Relaxed point defects in LaAu2Al2 (P4/nmm)

Each is one defect in a periodic cell, named by the atoms that it adds and removes. Nearby atoms may have rearranged, and its site needn't be the most stable one. Unless it was free, the lattice is the bulk crystal's, which may come from another functional.

One Al vacancy (Al19Au20La10), relaxed in r2SCAN:
49
Lattice="-4.4565 -8.9131 0 -8.9131 4.4565 0 0 8.9131 -10.4728" pbc="T T T"
Au -7.832 7.776 -10.464
Au -10.014 10 -10.468
Al -10.044 3.381 -9.162
Al -5.538 3.366 -9.162
Al -5.609 7.784 -9.151
Al -1.092 7.769 -9.163
Al -10.029 7.798 -9.093
La -7.815 1.12 -7.865
La -3.344 1.111 -7.917
La -7.782 5.567 -7.885
La -3.346 5.589 -7.884
La -7.8 10.019 -7.886
Au -5.57 -1.101 -6.619
Au -10.027 3.338 -6.617
Au -5.573 3.333 -6.617
Au -10.035 7.791 -6.561
Au -5.563 7.803 -6.594
Al -3.342 -1.149 -5.261
Al -5.608 1.116 -5.252
Al -9.99 5.553 -5.251
Al -5.571 -3.328 -5.238
Al -7.783 -1.115 -5.231
Al -10.026 1.123 -5.235
Al -7.8 3.341 -5.234
Al -3.359 3.379 -5.247
Al -5.571 5.559 -5.241
Al -7.798 7.8 -5.228
Au -3.344 1.11 -3.987
Au -7.793 -3.338 -3.869
Au -3.35 -3.34 -3.871
Au -7.803 1.12 -3.866
Au -7.791 5.561 -3.869
La -5.606 -5.619 -2.599
La -10.024 -1.118 -2.616
La -5.532 -1.068 -2.585
La -5.528 3.303 -2.584
La -10.075 3.373 -2.586
Al -7.798 -3.375 -1.325
Al -12.284 -3.34 -1.327
Al -3.337 -3.32 -1.331
Al -7.772 1.098 -1.327
Au -5.692 -7.802 -0.016
Au -7.794 -5.692 -0.005
Au -3.314 -5.554 0
Au -10.043 -3.309 -0.005
Au -5.564 -3.337 -0.008
Au -3.35 -1.002 -0.006
Au -5.453 1.12 -0.007
Au -7.797 3.334 -0.015
